Relaxed surfaces of Ge3PAs2 (C2/m)

Miller indices refer to the conventional cell with roughly a = 16.5 Å, b = 3.7 Å, c = 9.8 Å, beta = 106.2°. A slab's termination, or an adsorbate's site, needn't be the most stable one. Unless it was free, the lattice is the bulk crystal's, which may come from another functional.

A (20-1) slab (8 As, 12 Ge and 4 P atoms), relaxed in r2SCAN:
24
Lattice="3.732 0 0 1.866 10.8731 0 0 0 26.1617" pbc="T T F"
As 3.732 5.041 6.98
As 1.866 1.574 7.627
P 1.866 8.369 7.872
Ge 1.866 3.965 8.133
Ge 3.732 7.014 8.432
Ge 3.732 1.172 9.17
Ge 1.866 9.686 9.839
Ge 1.866 3.848 10.584
Ge 3.732 6.883 10.883
P 3.732 2.494 11.138
As 3.732 9.275 11.381
As 1.866 5.815 12.044
As 1.866 0.909 14.118
As 1.866 8.322 14.781
P 3.732 4.23 15.024
Ge 1.866 10.714 15.279
Ge 1.866 2.875 15.578
Ge 3.732 7.911 16.322
Ge 3.732 5.551 16.992
Ge 1.866 10.582 17.729
Ge 1.866 2.759 18.029
P 3.732 9.227 18.29
As 1.866 5.149 18.535
As 3.732 1.682 19.181
